Relaxed structures from a DFT study of the hcp Ru(0001) / 1 atomic plane of bcc Mo(110) / hcp Ru(0001) junction

They can include metastable forms and reference structures, such as a clean host or a free molecule. Learned potentials proposed many of the starting structures, and made any amorphous part.

The stack (Mo14Ru150), relaxed in r2SCAN under constraints:
164
Lattice="8.1371 0 0 1.4067 11.8082 0 0 0 35" pbc="T T F"
Ru 2.72 1.573 6.5
Ru 5.432 1.573 6.5
Ru 8.145 1.573 6.5
Ru 1.374 3.935 6.5
Ru 4.086 3.935 6.5
Ru 6.799 3.935 6.5
Ru 2.74 6.297 6.5
Ru 5.452 6.297 6.5
Ru 8.165 6.297 6.5
Ru 1.394 8.658 6.5
Ru 4.106 8.658 6.5
Ru 6.819 8.658 6.5
Ru 2.76 11.02 6.5
Ru 5.473 11.02 6.5
Ru 8.185 11.02 6.5
Ru 2.712 0.001 8.624
Ru 5.424 0.001 8.624
Ru 8.136 0.001 8.624
Ru 1.366 2.363 8.624
Ru 4.078 2.363 8.624
Ru 6.79 2.363 8.624
Ru 2.732 4.724 8.624
Ru 5.444 4.724 8.624
Ru 8.157 4.724 8.624
Ru 1.386 7.086 8.624
Ru 4.098 7.086 8.624
Ru 6.81 7.086 8.624
Ru 2.752 9.448 8.624
Ru 5.464 9.448 8.624
Ru 8.177 9.448 8.624
Ru 2.72 1.574 10.741
Ru 5.433 1.574 10.741
Ru 8.145 1.574 10.742
Ru 1.374 3.937 10.743
Ru 4.087 3.937 10.742
Ru 6.799 3.936 10.743
Ru 2.74 6.294 10.748
Ru 5.453 6.297 10.743
Ru 8.165 6.297 10.744
Ru 1.391 8.657 10.737
Ru 4.109 8.656 10.737
Ru 6.819 8.658 10.741
Ru 2.761 11.024 10.736
Ru 5.476 11.022 10.745
Ru 8.183 11.022 10.746
Ru 2.751 9.448 12.822
Ru 5.424 0.003 12.859
Ru 1.365 2.364 12.866
Ru 4.079 2.363 12.861
Ru 6.789 2.366 12.866
Ru 2.731 4.722 12.864
Ru 5.445 4.721 12.872
Ru 8.154 4.724 12.871
Ru 1.38 7.096 12.872
Ru 4.103 7.097 12.87
Ru 6.81 7.086 12.877
Ru 5.458 9.439 12.868
Ru 8.182 9.439 12.871
Ru 1.416 11.806 12.867
Ru 4.108 11.807 12.865
Ru 2.722 1.569 15.002
Ru 5.432 1.563 15.006
Ru 8.148 1.566 15.003
Ru 1.378 3.934 15.008
Ru 4.082 3.926 15.005
Ru 6.801 3.934 15.012
Ru 2.742 6.31 14.974
Ru 5.448 6.299 15.012
Ru 8.17 6.297 15.013
Ru 1.414 8.672 14.993
Ru 4.089 8.671 14.991
Ru 6.818 8.664 15.009
Ru 2.761 10.993 14.993
Ru 5.464 11.016 14.974
Ru 8.196 11.014 14.977
Mo 1.365 2.346 17.214
Mo 6.785 2.321 17.214
Mo 4.077 2.355 17.214
Mo 5.435 4.734 17.214
Mo 8.157 4.731 17.214
Mo 2.734 4.798 17.214
Mo 6.806 7.125 17.214
Mo 1.401 7.193 17.214
Mo 4.072 7.204 17.214
Mo 5.374 9.428 17.214
Mo 8.249 9.421 17.214
Mo 1.475 11.73 17.214
Mo 6.823 11.736 17.214
Mo 4.05 11.757 17.214
Ru 2.722 1.569 19.426
Ru 5.432 1.563 19.422
Ru 8.148 1.566 19.424
Ru 1.378 3.934 19.419
Ru 4.082 3.926 19.422
Ru 6.801 3.934 19.415
Ru 5.448 6.299 19.415
Ru 8.17 6.297 19.415
Ru 1.414 8.672 19.434
Ru 4.089 8.671 19.437
Ru 6.818 8.664 19.418
Ru 2.761 10.993 19.434
Ru 2.742 6.31 19.453
Ru 5.464 11.016 19.453
Ru 8.196 11.014 19.451
Ru 5.424 0.003 21.568
Ru 1.365 2.364 21.561
Ru 4.079 2.363 21.566
Ru 6.789 2.366 21.561
Ru 2.731 4.722 21.563
Ru 5.445 4.721 21.555
Ru 8.154 4.724 21.556
Ru 1.38 7.096 21.556
Ru 4.103 7.097 21.558
Ru 6.81 7.086 21.551
Ru 2.751 9.448 21.605
Ru 5.458 9.439 21.559
Ru 8.182 9.439 21.557
Ru 1.416 11.806 21.56
Ru 4.107 11.807 21.562
Ru 2.72 1.574 23.686
Ru 5.433 1.574 23.686
Ru 8.145 1.574 23.685
Ru 1.374 3.937 23.684
Ru 4.087 3.937 23.685
Ru 6.798 3.936 23.685
Ru 2.74 6.294 23.679
Ru 5.453 6.297 23.684
Ru 8.164 6.297 23.683
Ru 1.391 8.657 23.69
Ru 4.109 8.656 23.69
Ru 6.819 8.658 23.686
Ru 2.761 11.024 23.691
Ru 5.476 11.022 23.682
Ru 8.182 11.022 23.681
Ru 2.711 0.001 25.803
Ru 5.424 0.001 25.803
Ru 8.136 0.001 25.803
Ru 1.365 2.363 25.803
Ru 4.078 2.363 25.803
Ru 6.79 2.363 25.803
Ru 2.731 4.724 25.803
Ru 5.444 4.724 25.803
Ru 8.156 4.724 25.803
Ru 1.385 7.086 25.803
Ru 4.098 7.086 25.803
Ru 6.81 7.086 25.803
Ru 2.752 9.448 25.803
Ru 5.464 9.448 25.803
Ru 8.176 9.448 25.803
Ru 2.72 1.573 27.927
Ru 5.432 1.573 27.927
Ru 8.144 1.573 27.927
Ru 1.373 3.935 27.927
Ru 4.086 3.935 27.927
Ru 6.798 3.935 27.927
Ru 2.74 6.297 27.927
Ru 5.452 6.297 27.927
Ru 8.165 6.297 27.927
Ru 1.394 8.658 27.927
Ru 4.106 8.658 27.927
Ru 6.818 8.658 27.927
Ru 2.76 11.02 27.927
Ru 5.472 11.02 27.927
Ru 8.185 11.02 27.927

The stack (Mo14Ru150), relaxed in r2SCAN under constraints:
164
Lattice="8.1371 0 0 1.4067 11.8082 0 0 0 35" pbc="T T F"
Ru 2.72 1.573 6.5
Ru 5.432 1.573 6.5
Ru 8.145 1.573 6.5
Ru 1.374 3.935 6.5
Ru 4.086 3.935 6.5
Ru 6.799 3.935 6.5
Ru 2.74 6.297 6.5
Ru 5.452 6.297 6.5
Ru 8.165 6.297 6.5
Ru 1.394 8.658 6.5
Ru 4.106 8.658 6.5
Ru 6.819 8.658 6.5
Ru 2.76 11.02 6.5
Ru 5.473 11.02 6.5
Ru 8.185 11.02 6.5
Ru 2.712 0.001 8.624
Ru 5.424 0.001 8.624
Ru 8.136 0.001 8.624
Ru 1.366 2.363 8.624
Ru 4.078 2.363 8.624
Ru 6.79 2.363 8.624
Ru 2.732 4.724 8.624
Ru 5.444 4.724 8.624
Ru 8.157 4.724 8.624
Ru 1.386 7.086 8.624
Ru 4.098 7.086 8.624
Ru 6.81 7.086 8.624
Ru 2.752 9.448 8.624
Ru 5.464 9.448 8.624
Ru 8.177 9.448 8.624
Ru 2.72 1.572 10.75
Ru 5.434 1.575 10.743
Ru 8.145 1.574 10.744
Ru 1.373 3.933 10.741
Ru 4.088 3.934 10.741
Ru 6.8 3.935 10.741
Ru 2.741 6.298 10.738
Ru 5.455 6.298 10.745
Ru 8.164 6.297 10.745
Ru 1.395 8.659 10.741
Ru 4.107 8.66 10.741
Ru 6.821 8.66 10.74
Ru 2.76 11.021 10.744
Ru 5.474 11.024 10.744
Ru 8.186 11.023 10.746
Ru 2.732 4.724 12.842
Ru 0 0.005 12.88
Ru 5.426 0.004 12.877
Ru 1.361 2.37 12.879
Ru 4.084 2.371 12.874
Ru 6.792 2.363 12.885
Ru 5.442 4.716 12.869
Ru 8.161 4.715 12.874
Ru 1.395 7.084 12.867
Ru 4.09 7.087 12.865
Ru 6.813 7.089 12.86
Ru 2.752 9.448 12.873
Ru 5.465 9.449 12.864
Ru 8.18 9.451 12.87
Ru 4.118 11.806 12.872
Ru 2.725 1.583 14.973
Ru 5.432 1.578 15.005
Ru 8.15 1.576 15.009
Ru 6.801 3.939 14.997
Ru 1.4 3.952 14.996
Ru 4.071 3.952 14.99
Ru 2.744 6.267 14.989
Ru 5.449 6.295 14.961
Ru 8.177 6.293 14.965
Ru 1.399 8.65 14.995
Ru 4.112 8.654 14.993
Ru 6.822 8.653 14.989
Ru 2.766 11.014 15.004
Ru 5.474 11.009 14.996
Ru 8.189 11.018 15.004
Mo 0.001 0.01 17.226
Mo 5.42 0.046 17.225
Mo 2.715 0.061 17.207
Mo 1.415 2.452 17.227
Mo 4.022 2.496 17.222
Mo 5.358 4.744 17.22
Mo 8.238 4.715 17.223
Mo 1.442 6.961 17.221
Mo 4.049 7.009 17.216
Mo 6.813 7.03 17.192
Mo 2.751 9.398 17.236
Mo 5.465 9.449 17.217
Mo 8.183 9.412 17.217
Mo 6.787 2.429 17.251
Ru 1.352 0.805 19.449
Ru 4.064 0.809 19.448
Ru 4.062 5.508 19.448
Ru 6.798 5.52 19.445
Ru 5.45 7.884 19.434
Ru 8.168 7.881 19.438
Ru 6.818 10.249 19.439
Ru 1.396 10.258 19.447
Ru 4.104 10.253 19.439
Ru 6.779 0.806 19.454
Ru 2.718 3.192 19.454
Ru 5.423 3.166 19.478
Ru 8.151 3.164 19.482
Ru 1.392 5.507 19.453
Ru 2.738 7.876 19.47
Ru 2.71 0.011 21.57
Ru 5.419 0.008 21.573
Ru 8.134 0.011 21.579
Ru 1.372 2.373 21.578
Ru 4.067 2.375 21.576
Ru 6.786 2.37 21.583
Ru 2.73 4.735 21.601
Ru 5.437 4.744 21.569
Ru 8.157 4.743 21.573
Ru 1.378 7.088 21.569
Ru 4.101 7.089 21.564
Ru 6.808 7.096 21.558
Ru 2.751 9.461 21.571
Ru 5.462 9.455 21.563
Ru 8.174 9.455 21.566
Ru 1.354 0.8 23.702
Ru 4.067 0.8 23.701
Ru 6.778 0.799 23.702
Ru 2.72 3.161 23.704
Ru 5.434 3.163 23.698
Ru 8.143 3.162 23.698
Ru 1.373 5.525 23.702
Ru 4.088 5.526 23.702
Ru 6.798 5.524 23.702
Ru 2.741 7.887 23.693
Ru 5.453 7.885 23.698
Ru 8.164 7.884 23.7
Ru 1.393 10.244 23.699
Ru 4.107 10.246 23.699
Ru 6.819 10.245 23.696
Ru 2.708 0.012 25.818
Ru 5.421 0.012 25.818
Ru 8.133 0.012 25.818
Ru 1.362 2.373 25.818
Ru 4.075 2.373 25.818
Ru 6.787 2.373 25.818
Ru 2.728 4.735 25.818
Ru 5.441 4.735 25.818
Ru 8.153 4.735 25.818
Ru 1.382 7.097 25.818
Ru 4.095 7.097 25.818
Ru 6.807 7.097 25.818
Ru 2.749 9.458 25.818
Ru 5.461 9.458 25.818
Ru 8.173 9.458 25.818
Ru 1.354 0.801 27.943
Ru 4.066 0.801 27.943
Ru 6.779 0.801 27.943
Ru 2.72 3.162 27.943
Ru 5.433 3.162 27.943
Ru 8.145 3.162 27.943
Ru 1.374 5.524 27.943
Ru 4.086 5.524 27.943
Ru 6.799 5.524 27.943
Ru 2.74 7.886 27.943
Ru 5.453 7.886 27.943
Ru 8.165 7.886 27.943
Ru 1.394 10.247 27.943
Ru 4.107 10.247 27.943
Ru 6.819 10.247 27.943

One of the parted halves (Mo14Ru75), relaxed in r2SCAN with the first 30 atoms held:
89
Lattice="8.1371 0 0 1.4067 11.8082 0 0 0 35" pbc="T T F"
Ru 2.72 1.573 6.5
Ru 5.432 1.573 6.5
Ru 8.145 1.573 6.5
Ru 1.374 3.935 6.5
Ru 4.086 3.935 6.5
Ru 6.799 3.935 6.5
Ru 2.74 6.297 6.5
Ru 5.452 6.297 6.5
Ru 8.165 6.297 6.5
Ru 1.394 8.658 6.5
Ru 4.106 8.658 6.5
Ru 6.819 8.658 6.5
Ru 2.76 11.02 6.5
Ru 5.473 11.02 6.5
Ru 8.185 11.02 6.5
Ru 2.712 0.001 8.624
Ru 5.424 0.001 8.624
Ru 8.136 0.001 8.624
Ru 1.366 2.363 8.624
Ru 4.078 2.363 8.624
Ru 6.79 2.363 8.624
Ru 2.732 4.724 8.624
Ru 5.444 4.724 8.624
Ru 8.157 4.724 8.624
Ru 1.386 7.086 8.624
Ru 4.098 7.086 8.624
Ru 6.81 7.086 8.624
Ru 2.752 9.448 8.624
Ru 5.464 9.448 8.624
Ru 8.177 9.448 8.624
Ru 2.721 1.576 10.731
Ru 5.433 1.576 10.732
Ru 8.144 1.575 10.732
Ru 1.374 3.937 10.737
Ru 4.087 3.938 10.736
Ru 6.799 3.937 10.739
Ru 2.74 6.294 10.74
Ru 5.452 6.297 10.735
Ru 8.166 6.296 10.736
Ru 1.394 8.658 10.733
Ru 4.107 8.657 10.734
Ru 6.819 8.657 10.73
Ru 2.76 11.021 10.731
Ru 5.475 11.022 10.735
Ru 8.183 11.021 10.734
Ru 2.699 0.01 12.849
Ru 5.423 0.013 12.843
Ru 2.749 9.45 12.83
Ru 0.007 0.007 12.851
Ru 1.363 2.367 12.853
Ru 4.076 2.368 12.851
Ru 6.79 2.372 12.853
Ru 2.73 4.721 12.855
Ru 5.445 4.727 12.86
Ru 8.152 4.73 12.861
Ru 1.375 7.096 12.862
Ru 4.105 7.097 12.859
Ru 6.809 7.087 12.859
Ru 5.461 9.438 12.853
Ru 8.177 9.437 12.855
Ru 2.719 1.57 15.04
Ru 5.43 1.573 15.029
Ru 8.146 1.563 15.038
Ru 1.373 3.933 15.045
Ru 4.084 3.929 15.041
Ru 2.742 6.31 14.983
Ru 5.445 6.307 15.048
Ru 1.412 8.675 15.017
Ru 4.087 8.674 15.009
Ru 6.818 8.668 15.038
Ru 2.76 10.999 15.006
Ru 5.461 11.021 14.963
Ru 8.194 11.019 14.965
Ru 6.802 3.94 15.057
Ru 8.171 6.303 15.054
Mo 2.732 4.781 17.133
Mo 1.415 7.167 17.136
Mo 4.07 7.187 17.133
Mo 5.376 9.449 17.124
Mo 8.241 9.427 17.129
Mo 1.455 11.716 17.125
Mo 6.823 11.734 17.088
Mo 4.059 11.757 17.132
Mo 1.361 2.323 17.156
Mo 6.785 2.326 17.151
Mo 4.085 2.355 17.155
Mo 5.438 4.743 17.157
Mo 8.163 4.727 17.163
Mo 6.808 7.144 17.157

One of the parted halves (Ru75), relaxed in r2SCAN with the first 30 atoms held:
75
Lattice="8.1371 0 0 1.4067 11.8082 0 0 0 35" pbc="T T F"
Ru 2.711 0.001 25.803
Ru 5.424 0.001 25.803
Ru 8.136 0.001 25.803
Ru 1.365 2.363 25.803
Ru 4.078 2.363 25.803
Ru 6.79 2.363 25.803
Ru 2.731 4.724 25.803
Ru 5.444 4.724 25.803
Ru 8.156 4.724 25.803
Ru 1.385 7.086 25.803
Ru 4.098 7.086 25.803
Ru 6.81 7.086 25.803
Ru 2.752 9.448 25.803
Ru 5.464 9.448 25.803
Ru 8.176 9.448 25.803
Ru 2.72 1.573 27.927
Ru 5.432 1.573 27.927
Ru 8.144 1.573 27.927
Ru 1.373 3.935 27.927
Ru 4.086 3.935 27.927
Ru 6.798 3.935 27.927
Ru 2.74 6.297 27.927
Ru 5.452 6.297 27.927
Ru 8.165 6.297 27.927
Ru 1.394 8.658 27.927
Ru 4.106 8.658 27.927
Ru 6.818 8.658 27.927
Ru 2.76 11.02 27.927
Ru 5.472 11.02 27.927
Ru 8.185 11.02 27.927
Ru 2.721 1.57 19.495
Ru 5.434 1.57 19.495
Ru 8.146 1.571 19.495
Ru 1.375 3.931 19.494
Ru 4.087 3.932 19.494
Ru 6.8 3.933 19.495
Ru 2.742 6.294 19.496
Ru 5.454 6.293 19.495
Ru 8.166 6.293 19.495
Ru 1.396 8.656 19.495
Ru 4.107 8.654 19.495
Ru 6.82 8.656 19.495
Ru 2.762 11.017 19.495
Ru 5.474 11.017 19.495
Ru 8.187 11.016 19.495
Ru -0.001 0.001 21.536
Ru 2.712 0 21.537
Ru 5.424 0 21.536
Ru 1.365 2.362 21.536
Ru 4.078 2.362 21.536
Ru 6.79 2.362 21.537
Ru 2.732 4.723 21.536
Ru 5.444 4.723 21.537
Ru 8.157 4.724 21.536
Ru 1.386 7.085 21.536
Ru 4.098 7.085 21.536
Ru 6.81 7.085 21.536
Ru 2.752 9.447 21.537
Ru 5.464 9.447 21.537
Ru 8.176 9.447 21.537
Ru 2.72 1.572 23.678
Ru 5.432 1.572 23.678
Ru 8.145 1.572 23.678
Ru 1.374 3.934 23.678
Ru 4.086 3.934 23.678
Ru 6.799 3.934 23.678
Ru 2.74 6.295 23.678
Ru 5.453 6.295 23.678
Ru 8.165 6.296 23.678
Ru 1.394 8.657 23.678
Ru 4.107 8.657 23.678
Ru 6.819 8.657 23.678
Ru 2.761 11.019 23.678
Ru 5.473 11.019 23.678
Ru 8.186 11.019 23.678
